Relaxed structures from a DFT study of an N vacancy near the interface of Si3N4 on the polar faces of Al0.25Ga0.75N

They can include metastable forms and reference structures, such as a clean host or a free molecule. Learned potentials proposed many of the starting structures, and made any amorphous part.

A periodic cell (Al20Ga55H21N145Si50, charge -3), relaxed in r2SCAN:
291
Lattice="11.4786 0 0 -0.4415 11.4701 0 -0.3003 -0.2072 23.7841" pbc="T T T"
H 7.322 10.415 0.127
N 0.046 6.484 0.603
N 9.241 4.312 0.667
N 3.93 2.607 0.769
N 6.082 4.981 0.755
N 7.069 1.948 0.879
N 0.845 3.362 0.888
N 5.301 7.985 0.942
N 2.163 8.842 0.859
N 10.594 9.613 0.915
N 4.52 11.103 0.858
N 3.137 5.728 0.96
N 8.337 7.293 0.968
N 1.703 0.358 1.057
N 10.184 1.159 1.079
N 7.545 10.371 1.141
Ga 1.825 6.984 1.338
Ga 3.466 0.808 1.419
Ga 8.819 2.398 1.352
Ga 5.741 3.138 1.386
Ga 2.654 3.986 1.406
Ga 11.024 4.727 1.396
Ga 7.852 5.485 1.431
Al 4.797 6.231 1.444
Ga 10.172 7.777 1.361
Ga 3.973 9.328 1.4
Al 0.88 10.121 1.44
Al 0.422 1.573 1.508
Al 9.299 10.922 1.496
Ga 6.654 0.259 1.555
Ga 7.028 8.587 1.556
N 11.005 4.76 3.324
N 10.138 7.767 3.33
N 3.552 0.902 3.401
N 0.441 1.697 3.42
N 8.797 2.494 3.393
N 5.689 3.279 3.374
N 2.628 3.994 3.389
N 7.855 5.487 3.369
N 4.854 6.281 3.381
N 1.769 7.051 3.366
N 3.935 9.281 3.403
N 0.894 10.007 3.365
N 9.263 10.827 3.407
N 6.595 0.172 3.495
N 6.977 8.555 3.485
Ga 1.754 0.377 3.929
Ga 10.131 1.189 3.936
Al 3.077 5.769 3.889
Ga 7.025 1.992 3.99
Ga 3.942 2.7 3.984
Ga 0.866 3.468 3.987
Ga 9.237 4.247 3.985
Al 6.114 5.009 3.969
Ga 0.006 6.533 3.974
Ga 8.356 7.284 3.971
Al 5.237 8.038 3.994
Al 2.189 8.797 3.973
Ga 10.595 9.565 3.98
Ga 7.491 10.362 4.031
Ga 4.39 11.086 4.031
N 3.02 5.797 5.837
N 1.732 0.41 5.921
N 10.117 1.19 5.931
N 3.918 2.715 5.942
N 0.805 3.517 5.949
N 9.277 4.279 5.943
N 6.129 5.007 5.866
N -0.009 6.51 5.941
N 8.354 7.315 5.921
N 5.212 8.09 5.892
N 2.196 8.802 5.893
N 10.569 9.594 5.932
N 7 1.931 5.966
N 7.439 10.407 5.985
N 4.393 11.089 6.002
Al 6.565 0.177 6.542
Ga 0.408 1.698 6.536
Ga 8.787 2.466 6.518
Ga 5.683 3.231 6.546
Ga 2.594 4.014 6.52
Al 11.006 4.767 6.531
Ga 7.89 5.524 6.506
Ga 4.79 6.284 6.494
Al 1.739 7.048 6.463
Ga 10.13 7.818 6.53
Ga 6.996 8.596 6.505
Al 3.917 9.33 6.505
Ga 0.864 10.097 6.542
Ga 9.237 10.878 6.544
Ga 3.485 0.925 6.557
N 10.996 4.766 8.428
N 7.826 5.532 8.446
N 1.721 7.058 8.355
N 3.936 9.309 8.398
N 6.546 0.193 8.452
N 3.439 0.983 8.524
N 0.424 1.685 8.52
N 8.766 2.485 8.473
N 5.635 3.269 8.509
N 2.619 3.982 8.488
N 4.832 6.292 8.464
N 10.1 7.872 8.474
N 6.957 8.595 8.454
N 0.853 10.163 8.515
N 9.219 10.888 8.505
Ga 9.201 4.295 9.031
Ga -0.044 6.577 9.018
Ga 8.315 7.332 9.03
Al 5.232 8.069 9.002
Al 1.724 0.439 9.127
Ga 10.098 1.212 9.094
Ga 6.987 1.98 9.088
Al 3.904 2.737 9.102
Ga 0.844 3.497 9.124
Al 6.108 5.017 9.052
Ga 3.024 5.795 9.066
Ga 2.163 8.821 9.057
Ga 7.434 10.381 9.079
Ga 4.318 11.115 9.056
Ga 10.559 9.655 9.164
N 6.116 5.004 10.946
N -0.059 6.632 10.938
N 8.321 7.369 10.943
N 5.212 8.089 10.877
N 1.674 0.461 11.027
N 10.064 1.283 11.043
N 3.895 2.762 11.001
N 9.18 4.316 10.955
N 2.95 5.846 11.008
N 2.174 8.775 10.999
N 7.424 10.4 11.048
N 4.266 11.048 11
N 7.035 1.981 11.063
N 0.804 3.496 11.13
N 10.537 9.726 11.175
Ga 10.948 4.864 11.542
Ga 4.77 6.297 11.525
Al 3.911 9.263 11.536
Ga 6.466 0.165 11.593
Al 0.351 1.697 11.626
Al 8.787 2.576 11.561
Ga 5.662 3.232 11.617
Ga 7.843 5.614 11.611
Al 1.628 7.064 11.621
Ga 10.065 7.891 11.636
Ga 6.964 8.589 11.576
Ga 3.451 0.953 11.696
Ga 0.925 10.116 11.735
Ga 9.133 11.007 11.728
Ga 2.594 4.066 11.757
H 0.241 1.49 13.199
H 3.617 1.106 13.252
N 6.161 0.09 13.438
N 8.982 2.948 13.355
N 5 6.192 13.409
N 4.043 8.742 13.447
N 10.755 5.239 13.466
N 8.03 5.755 13.54
N 1.296 7.205 13.475
N 9.899 7.837 13.538
N 6.936 8.32 13.47
N 1.608 9.914 13.538
N 2.926 4.391 13.61
N 5.604 3.215 13.724
N 9.073 -0.034 13.807
H 6.568 3.534 13.892
H -0.042 4.582 13.89
H 4.205 9.68 13.85
Si 9.137 4.563 13.955
Si 8.304 7.421 14.076
Si 5.429 7.696 14.063
Si 2.333 8.408 14.12
Si 4.524 4.762 14.166
Si -0.282 6.886 14.152
H 0.496 2.691 14.276
H 9.366 10.906 14.307
Si 5.747 1.452 14.456
Si 8.944 1.722 14.533
Si 7.001 11.201 14.525
Si 1.19 10.714 14.931
N 0.575 3.454 14.955
Si 2.167 4.018 15.091
N 7.376 1.431 15.152
N 1.597 0.917 15.254
N 3.413 2.876 15.612
N 9.21 4.248 15.614
N -0.427 10.501 15.555
N 4.753 0.68 15.734
N 10.228 1.8 15.671
N 5.52 7.786 15.776
N 8.292 7.827 15.79
N 2.663 8.184 15.794
N 4.66 5.024 15.868
N -0.47 6.832 15.908
N 6.614 10.276 15.88
Si 3.085 1.312 16.024
Si 10.68 3.449 16.026
Si 0.013 0.729 16.053
N 1.902 5.348 16.237
H 9.005 5.005 16.258
Si 6.888 8.638 16.431
Si 2.439 9.74 16.596
H 6.672 2.422 16.714
Si 4.609 3.523 16.698
Si 9.663 7.565 16.802
Si 4.144 8.043 16.757
Si 5.236 11.002 16.777
Si 3.39 5.47 17.04
Si 0.477 5.865 17.074
N 4.092 9.765 17.105
Si -0.278 10.155 17.253
N 5.951 2.75 17.364
N -0.378 4.271 17.447
N -0.152 0.339 17.718
N 2.643 1.406 17.658
N 10.098 8.974 17.698
H 6.74 5.997 17.854
N 3.84 6.807 17.936
N 1.325 9.915 17.859
N 3.552 4.022 17.954
N 9.296 6.428 18.036
H 2.151 0.626 18.063
H 8.832 2.226 18.094
N 6.791 8.889 18.142
N 6.533 0.243 18.184
N 0.556 6.897 18.539
N 9.617 2.252 18.739
Si 2.91 2.689 18.741
Si 5.968 1.76 18.793
Si 10.067 3.944 18.87
Si 7.813 5.948 18.861
Si 7.114 10.468 18.942
Si 10.339 0.732 19.076
N 8.805 10.818 19.203
N 8.428 4.437 19.348
Si 10.52 6.54 19.291
Si 9.829 9.34 19.37
N 4.313 2.003 19.633
Si 1.433 10.114 19.591
Si 4.121 6.191 19.673
Si 6.351 8.21 19.8
N 1.657 3.013 19.859
N 11.004 4.95 19.912
N 4.105 10.523 19.893
N 5.147 4.919 19.951
N -0.237 10.055 19.995
Si 1.479 7.211 20.102
N 2.219 0.24 20.242
N 6.606 2.482 20.203
N 2.429 5.795 20.216
N 7.421 6.941 20.226
N 4.765 7.729 20.192
N 9.842 7.838 20.21
N 2.207 8.717 20.184
N 6.73 9.77 20.436
Si 3.927 0.401 20.529
Si 5.102 3.389 20.541
Si 1.168 4.561 20.516
N 11.08 1.167 20.63
Si 7.821 3.536 20.694
Si 1.28 1.542 20.792
Si 3.828 9.101 20.757
H -0.441 10.61 20.818
Si 8.661 7.417 21.399
N 0.537 7.17 21.62
N 9.144 3.079 21.721
H 0.084 8.078 21.681
Si 10.042 1.616 21.982
Si 7.42 10.193 21.958
N 8.745 0.329 22.092
N 7.165 4.483 22.077
N 4.283 0.721 22.194
N 4.579 3.46 22.184
N 0.616 4.523 22.218
N 1.883 2.082 22.34
N 9.463 6.007 22.279
N 8.287 8.752 22.358
N 3.943 9.281 22.429
H 5.045 6.095 22.475
H 8.026 0.848 22.609
Si -0.273 6 22.592
Si 8.75 4.458 22.729
Si 3.595 2.181 22.817
Si 5.609 4.765 22.754
Si 0.497 2.933 22.946
Si 4.625 10.737 22.873
H 2.003 8.675 23.625
H 7.993 7.297 23.746
H 4.941 7.911 23.701
H 10.14 9.426 23.682

A periodic cell (Al20Ga55H21N145Si50, charge -3), relaxed in r2SCAN:
291
Lattice="11.4786 0 0 -0.4415 11.4701 0 -0.3003 -0.2072 23.7841" pbc="T T T"
H 7.236 10.475 0.06
N 10.223 1.236 0.501
N 0.05 6.662 0.549
N 9.195 4.452 0.69
N 7.036 2.041 0.836
N 6.109 5.074 0.785
N 10.593 9.729 0.844
N 3.847 2.755 0.868
N 0.755 3.56 0.87
N 8.327 7.422 0.928
N 5.261 8.1 0.922
N 1.674 0.463 1.029
N 3.114 5.842 0.979
N 2.138 8.947 1.016
N 7.508 10.484 1.041
N 4.431 11.202 0.98
Ga 8.787 2.547 1.252
Ga 1.835 7.157 1.332
Ga 10.174 7.905 1.33
Al 9.285 11.007 1.327
Al 0.429 1.712 1.379
Ga 5.706 3.233 1.405
Ga 10.973 4.931 1.406
Ga 7.855 5.621 1.441
Al 4.777 6.327 1.448
Al 0.909 10.198 1.429
Ga 6.606 0.352 1.525
Ga 3.404 0.933 1.495
Ga 2.591 4.138 1.464
Ga 6.999 8.693 1.529
Ga 3.868 9.391 1.492
N 0.362 1.798 3.298
N 8.813 2.552 3.277
N 10.972 4.879 3.323
N 10.118 7.876 3.299
N 9.245 10.972 3.254
N 3.507 0.994 3.445
N 5.677 3.355 3.375
N 2.589 4.081 3.419
N 7.84 5.579 3.371
N 4.843 6.364 3.38
N 1.742 7.112 3.413
N 0.848 10.137 3.381
N 6.576 0.258 3.461
N 6.971 8.648 3.452
N 3.943 9.362 3.472
Ga 1.691 0.481 3.925
Al 3.05 5.858 3.913
Al 2.153 8.885 3.926
Ga 10.56 9.683 3.939
Ga 10.11 1.272 3.956
Ga 7.023 2.065 3.959
Ga 3.917 2.789 4.002
Ga 0.814 3.555 3.966
Ga 9.217 4.321 3.953
Al 6.1 5.091 3.969
Ga -0.014 6.641 3.991
Ga 8.349 7.376 3.965
Al 5.235 8.116 4.012
Ga 7.484 10.46 3.986
Ga 4.37 11.171 4.044
N 1.698 0.486 5.909
N 10.102 1.243 5.913
N 6.999 1.986 5.931
N 3.906 2.775 5.947
N 0.78 3.563 5.927
N 9.258 4.316 5.908
N 6.119 5.058 5.857
N 3.012 5.853 5.851
N 8.342 7.373 5.909
N 5.21 8.14 5.899
N 2.17 8.87 5.877
N 10.533 9.665 5.895
N 7.437 10.468 5.941
N -0.035 6.571 5.951
N 4.382 11.153 6.006
Al 6.558 0.229 6.531
Ga 8.771 2.517 6.523
Ga 5.676 3.28 6.54
Ga 2.575 4.069 6.521
Al 10.986 4.816 6.519
Ga 7.88 5.574 6.493
Ga 4.782 6.332 6.503
Al 1.727 7.114 6.457
Ga 10.115 7.888 6.527
Ga 6.989 8.656 6.501
Al 3.896 9.38 6.493
Ga 0.842 10.156 6.523
Ga 3.461 0.981 6.558
Ga 0.392 1.755 6.561
Ga 9.22 10.928 6.555
N 6.545 0.218 8.437
N 10.985 4.781 8.411
N 7.824 5.552 8.43
N 1.72 7.091 8.354
N 6.951 8.626 8.442
N 3.924 9.33 8.388
N 3.422 1.005 8.522
N 0.414 1.702 8.531
N 8.759 2.501 8.464
N 5.63 3.286 8.496
N 2.606 4.003 8.482
N 4.828 6.309 8.459
N 10.096 7.913 8.468
N 0.84 10.192 8.502
N 9.212 10.913 8.505
Ga 9.195 4.311 9.029
Al 6.103 5.032 9.049
Ga -0.051 6.598 8.995
Ga 8.309 7.357 9.017
Al 5.222 8.086 8.995
Ga 4.311 11.134 9.045
Ga 10.088 1.23 9.114
Ga 6.978 1.998 9.094
Al 3.895 2.756 9.102
Ga 0.838 3.515 9.132
Ga 3.019 5.815 9.067
Ga 2.15 8.857 9.072
Ga 7.427 10.404 9.09
Al 1.717 0.448 9.153
Ga 10.563 9.687 9.19
N 9.177 4.291 10.948
N 6.115 4.988 10.937
N -0.06 6.615 10.905
N 8.323 7.36 10.921
N 5.208 8.067 10.864
N 3.894 2.755 10.997
N 2.952 5.829 11.007
N 2.169 8.788 11.02
N 4.261 11.043 10.981
N 1.677 0.434 11.064
N 10.063 1.27 11.055
N 7.03 1.971 11.06
N 0.804 3.476 11.128
N 7.42 10.392 11.05
N 10.552 9.731 11.205
Ga 10.949 4.848 11.521
Ga 4.77 6.272 11.544
Al 3.923 9.25 11.545
Ga 6.454 0.155 11.588
Al 0.352 1.678 11.643
Al 8.781 2.554 11.573
Ga 5.657 3.219 11.636
Ga 7.843 5.599 11.587
Al 1.628 7.054 11.599
Ga 10.076 7.88 11.604
Ga 6.956 8.571 11.569
Ga 3.459 0.949 11.702
Ga 2.591 4.052 11.774
Ga 9.126 10.996 11.765
Ga 0.95 10.093 11.865
H 0.251 1.439 13.218
H 3.638 1.087 13.265
N 6.104 0.036 13.42
N 8.962 2.892 13.373
N 10.761 5.159 13.441
N 4.988 6.107 13.428
N 1.299 7.125 13.419
N 6.934 8.24 13.442
N 4.066 8.704 13.411
N 8.041 5.707 13.502
N 9.926 7.771 13.488
N 2.922 4.266 13.639
N 5.568 3.142 13.73
N 1.597 9.784 13.734
N 9.028 -0.056 13.802
H 6.532 3.429 13.942
H -0.042 4.497 13.861
Si 9.133 4.513 13.933
H 4.195 9.624 13.857
Si 8.329 7.367 14.012
Si -0.254 6.811 14.089
Si 5.413 7.628 14.063
Si 4.513 4.675 14.202
Si 2.392 8.237 14.182
H 0.421 2.573 14.27
H 9.332 10.912 14.349
Si 5.655 1.365 14.468
Si 6.955 11.155 14.489
Si 8.874 1.672 14.561
N 0.531 3.319 14.967
Si 2.136 3.866 15.101
Si 0.971 10.473 15.106
N 7.298 1.369 15.151
N 1.595 0.686 15.419
N 10.722 10.572 15.466
N 9.187 4.23 15.594
N 3.348 2.741 15.694
N 2.88 7.712 15.655
N 8.372 7.788 15.715
N 4.691 0.509 15.766
N 10.133 1.754 15.754
N -0.443 6.739 15.837
N 5.587 7.694 15.773
N 6.565 10.155 15.785
N 4.658 4.854 15.917
Si 10.62 3.387 16.027
Si -0.057 0.708 16.118
Si 3.051 1.185 16.159
H 9.011 5.003 16.224
N 1.862 5.17 16.23
Si 6.95 8.546 16.33
Si 9.738 7.52 16.71
Si 4.142 7.949 16.679
N 1.295 9.701 16.662
H 6.463 2.178 16.842
Si 4.507 3.385 16.832
Si 5.25 10.87 16.761
Si 3.362 5.433 16.988
Si 0.455 5.732 17.002
Si -0.333 10.072 17.08
N 4.136 9.616 17.319
N 5.759 2.48 17.523
N 11.041 4.172 17.459
H 6.782 6.026 17.709
N 10.188 8.877 17.699
N -0.121 0.209 17.818
N 2.673 1.38 17.821
N 9.373 6.393 17.933
N 3.916 6.708 17.921
Si 2.484 9.691 17.919
N 6.848 0.137 17.983
N 3.461 4.022 18.042
N 6.992 8.749 18.041
H 2.381 0.518 18.285
H 8.796 2.066 18.421
N 0.579 6.722 18.439
Si 7.905 5.981 18.662
Si 7.28 10.338 18.735
Si 2.664 2.754 18.84
Si 6.005 1.398 18.926
N 9.667 2.15 18.941
Si 10.046 3.849 18.907
Si 10.378 0.614 19.248
N 8.339 4.405 19.195
Si 10.55 6.492 19.218
N 8.883 10.662 19.307
N 2.147 8.7 19.381
Si 9.966 9.264 19.367
Si 4.238 6.187 19.613
Si 6.359 8.066 19.635
N 5.032 0.189 19.712
N 1.22 2.976 19.82
Si 1.491 10.261 19.781
N 10.894 4.951 19.933
Si 1.597 7.168 19.854
N 5.408 4.834 19.998
N 3.68 2.359 20.145
N 2.506 5.725 20.137
N 7.494 6.858 20.107
N 9.883 7.773 20.143
N -0.155 9.976 20.127
N 6.416 2.491 20.224
N 4.852 7.671 20.166
N 6.539 9.756 20.2
Si 7.081 4.078 20.294
Si 1.089 4.606 20.474
N 2.147 0.275 20.591
Si 3.793 0.727 20.725
Si 4.892 3.337 20.653
Si 4.782 10.123 20.664
H -0.462 10.645 20.839
N 10.975 0.926 21.013
Si 1.119 1.588 20.972
Si 8.685 7.379 21.304
N 0.675 7.35 21.42
H 0.238 8.268 21.372
Si 7.259 10.11 21.792
N 8.4 0.301 22.016
N 7.352 4.332 22.044
N 0.739 4.839 22.194
N 9.537 6.05 22.224
N 8.211 8.759 22.154
N 4.559 3.624 22.324
H 7.59 0.824 22.365
N 4.09 0.92 22.409
Si 9.82 1.271 22.367
N 1.658 2.324 22.442
N 10.106 3.049 22.399
H 5.466 6.142 22.379
N 5.626 10.316 22.373
Si -0.175 6.266 22.514
Si 8.961 4.427 22.689
Si 5.778 4.768 22.811
H 3.097 9.8 22.85
Si 3.431 2.412 22.927
Si 0.364 3.374 22.93
Si 4.126 10.844 23.012
H 10.274 9.504 23.604
H 7.974 7.369 23.699
H 4.96 7.95 23.684

A periodic cell (Al20Ga55H21N145Si50, charge -3), relaxed in r2SCAN:
291
Lattice="11.4786 0 0 -0.4415 11.4701 0 -0.3003 -0.2072 23.7841" pbc="T T T"
H 7.268 10.486 0.051
N 10.223 1.252 0.534
N 0.075 6.669 0.522
N 9.206 4.471 0.692
N 7.05 2.049 0.842
N 6.119 5.072 0.777
N 10.605 9.739 0.841
N 3.867 2.746 0.857
N 0.775 3.56 0.858
N 8.339 7.43 0.915
N 5.275 8.101 0.918
N 3.129 5.839 0.978
N 2.151 8.947 1.045
N 7.522 10.489 1.037
N 4.448 11.211 0.978
N 1.685 0.472 1.054
Ga 8.799 2.56 1.255
Ga 1.848 7.154 1.323
Ga 10.192 7.909 1.306
Al 9.295 11.014 1.332
Al 0.439 1.722 1.385
Ga 5.714 3.234 1.403
Ga 2.607 4.131 1.448
Ga 10.994 4.936 1.386
Ga 7.863 5.63 1.435
Al 4.79 6.328 1.44
Al 0.919 10.203 1.423
Ga 6.621 0.357 1.519
Ga 3.42 0.933 1.495
Ga 7.012 8.7 1.52
Ga 3.885 9.397 1.483
N 0.368 1.807 3.305
N 8.819 2.561 3.283
N 10.983 4.885 3.311
N 10.127 7.879 3.287
N 9.252 10.975 3.26
N 3.518 0.997 3.449
N 5.684 3.361 3.376
N 2.599 4.082 3.412
N 7.847 5.587 3.37
N 4.852 6.368 3.377
N 1.751 7.112 3.412
N 6.98 8.652 3.448
N 0.853 10.141 3.383
N 6.586 0.262 3.461
N 3.955 9.367 3.471
Ga 1.698 0.485 3.913
Ga 9.228 4.331 3.944
Al 3.059 5.86 3.904
Al 2.162 8.888 3.908
Ga 10.569 9.684 3.934
Ga 10.116 1.278 3.952
Ga 7.03 2.07 3.952
Ga 3.924 2.792 3.998
Ga 0.823 3.564 3.961
Al 6.107 5.097 3.965
Ga -0.006 6.645 3.981
Ga 8.359 7.383 3.957
Al 5.243 8.12 4.007
Ga 7.491 10.463 3.983
Ga 4.379 11.173 4.04
N 3.017 5.858 5.85
N 1.702 0.49 5.908
N 10.105 1.248 5.912
N 7.001 1.99 5.929
N 3.908 2.779 5.947
N 0.784 3.571 5.927
N 9.264 4.324 5.906
N 6.122 5.065 5.858
N -0.029 6.578 5.947
N 8.348 7.38 5.907
N 5.214 8.143 5.898
N 2.175 8.873 5.873
N 10.539 9.668 5.896
N 7.439 10.471 5.943
N 4.384 11.155 6.007
Al 6.559 0.233 6.525
Ga 8.774 2.523 6.512
Ga 5.679 3.284 6.531
Ga 2.579 4.075 6.515
Al 10.992 4.825 6.515
Ga 7.885 5.58 6.483
Ga 4.785 6.338 6.502
Al 1.732 7.121 6.451
Ga 10.123 7.891 6.525
Ga 6.99 8.659 6.498
Al 3.898 9.382 6.489
Ga 0.849 10.159 6.517
Ga 9.224 10.932 6.546
Ga 3.463 0.984 6.551
Ga 0.396 1.76 6.552
N 6.538 0.22 8.434
N 10.989 4.795 8.412
N 7.823 5.559 8.423
N 1.723 7.1 8.357
N 6.944 8.628 8.446
N 3.92 9.332 8.391
N 3.421 1.009 8.522
N 0.414 1.707 8.529
N 8.756 2.507 8.457
N 5.628 3.291 8.491
N 2.607 4.011 8.481
N 4.825 6.317 8.467
N 10.102 7.916 8.471
N 0.844 10.196 8.509
N 9.211 10.918 8.5
Ga 9.196 4.317 9.012
Al 6.102 5.037 9.037
Ga -0.04 6.608 9.007
Ga 8.312 7.363 9.004
Al 5.215 8.094 9.007
Ga 4.304 11.134 9.041
Ga 10.085 1.237 9.102
Ga 6.974 2.001 9.08
Al 3.894 2.76 9.091
Ga 0.838 3.52 9.12
Ga 3.014 5.822 9.069
Ga 2.151 8.86 9.083
Ga 7.425 10.409 9.076
Al 1.716 0.455 9.15
Ga 10.561 9.695 9.182
N 9.177 4.3 10.93
N 6.112 4.99 10.926
N -0.039 6.63 10.93
N 8.326 7.369 10.91
N 5.189 8.076 10.891
N 10.051 1.281 11.044
N 7.019 1.967 11.049
N 3.888 2.758 10.988
N 2.943 5.833 11.016
N 2.164 8.791 11.048
N 7.413 10.396 11.035
N 4.244 11.036 10.983
N 1.674 0.445 11.074
N 0.799 3.482 11.116
N 10.544 9.744 11.203
Ga 10.947 4.852 11.508
Ga 4.763 6.261 11.534
Ga 6.958 8.579 11.546
Ga 6.444 0.151 11.578
Al 0.336 1.691 11.634
Al 8.764 2.565 11.553
Ga 5.653 3.219 11.624
Ga 7.843 5.604 11.561
Ga 10.077 7.89 11.595
Al 3.907 9.254 11.589
Ga 3.461 0.958 11.69
Al 1.645 7.061 11.651
Ga 2.582 4.047 11.764
Ga 0.935 10.103 11.85
Ga 9.109 11.01 11.759
H 0.211 1.478 13.205
H 3.703 1.111 13.266
N 6.05 -0.032 13.399
N 8.893 2.918 13.352
N 10.755 5.163 13.423
N 4.965 6.078 13.424
N 6.933 8.236 13.417
N 8.032 5.726 13.47
N 1.345 7.134 13.511
N 9.942 7.775 13.48
N 4.028 8.661 13.518
N 2.908 4.242 13.631
N 5.539 3.117 13.703
N 8.975 -0.042 13.771
N 1.579 9.815 13.751
H 6.507 3.368 13.935
H -0.059 4.496 13.858
Si 9.11 4.529 13.916
H 4.227 9.589 13.927
Si 8.338 7.369 13.986
Si 5.442 7.586 14.029
Si -0.254 6.798 14.092
Si 4.507 4.63 14.19
H 0.391 2.618 14.258
Si 2.351 8.311 14.289
H 9.296 10.949 14.326
Si 5.556 1.304 14.429
Si 8.791 1.687 14.525
Si 6.912 11.138 14.472
N 0.502 3.355 14.965
Si 0.887 10.584 15.043
N 7.218 1.349 15.105
Si 2.127 3.851 15.096
N 1.513 0.781 15.336
N 10.652 10.625 15.388
N 9.159 4.277 15.579
N 4.612 0.438 15.742
N 10.059 1.799 15.687
N 3.333 2.703 15.68
N 5.62 7.612 15.731
N 8.374 7.763 15.686
N -0.442 6.707 15.824
N 6.526 10.115 15.751
N 4.652 4.809 15.906
N 2.758 7.992 15.949
Si 10.568 3.405 16.013
Si -0.141 0.768 16.056
Si 2.984 1.151 16.145
H 8.976 5.047 16.208
N 1.895 5.195 16.209
Si 6.964 8.528 16.303
Si 9.738 7.495 16.686
Si 4.295 7.879 16.732
N 1.226 9.944 16.655
H 6.461 2.124 16.837
Si 4.507 3.324 16.807
Si 5.194 10.818 16.752
Si 3.377 5.345 17.027
Si 0.453 5.688 16.989
Si -0.426 10.153 17.026
N 4.164 9.537 17.349
N 5.743 2.427 17.503
N 11.046 4.131 17.453
Si 2.419 9.108 17.455
N 10.169 8.886 17.611
N -0.192 0.266 17.715
H 6.819 5.958 17.725
N 2.602 1.322 17.8
N 6.778 0.093 17.934
N 9.39 6.388 17.926
N 3.979 6.641 17.904
N 3.462 3.949 18.027
N 6.972 8.708 18.011
H 2.14 0.548 18.259
N 0.593 6.712 18.377
Si 7.945 5.936 18.675
Si 7.218 10.32 18.694
Si 2.651 2.696 18.84
Si 5.984 1.352 18.911
Si 10.106 3.779 18.94
N 9.789 2.086 19.072
N 1.988 8.82 19.141
N 8.393 4.369 19.227
Si 10.582 6.499 19.2
N 8.797 10.652 19.228
Si 10.515 0.448 19.309
Si 9.882 9.27 19.266
H 8.848 2.029 19.459
Si 4.265 6.142 19.631
Si 6.377 8.036 19.631
N 5.033 0.145 19.72
N 1.247 2.983 19.837
Si 1.615 7.232 19.759
N 10.94 4.968 19.908
N -0.366 10.292 19.894
N 5.432 4.793 19.99
N 3.724 2.322 20.097
N 2.531 5.759 20.055
N 7.539 6.851 20.099
N 4.867 7.629 20.148
N 9.938 7.816 20.11
N 6.457 2.451 20.201
N 6.52 9.726 20.179
Si 7.11 4.047 20.297
N 2.126 0.292 20.354
Si 1.124 4.623 20.46
Si 1.4 10.009 20.525
Si 4.925 3.287 20.64
Si 4.763 10.082 20.649
Si 3.753 0.684 20.672
H 10.77 10.378 20.858
Si 1.131 1.553 20.977
N 11.018 0.912 21.175
Si 8.737 7.402 21.283
N 0.735 7.302 21.362
H 0.705 8.337 21.562
Si 7.269 10.12 21.764
N 8.416 0.308 22.024
N 7.369 4.32 22.042
N 8.237 8.776 22.122
N 0.775 4.823 22.178
N 9.57 6.06 22.197
H 7.596 0.831 22.347
N 4.592 3.573 22.31
N 4.037 0.862 22.373
Si 9.847 1.274 22.413
N 1.695 2.309 22.436
N 10.114 3.068 22.419
H 5.455 6.107 22.361
N 5.64 10.316 22.356
Si -0.132 6.263 22.472
Si 8.983 4.439 22.685
Si 5.79 4.742 22.802
Si 3.442 2.375 22.914
Si 0.386 3.36 22.91
H 3.155 9.733 22.881
Si 4.14 10.819 23.008
H 10.305 9.528 23.6
H 7.982 7.371 23.684
H 4.972 7.955 23.68
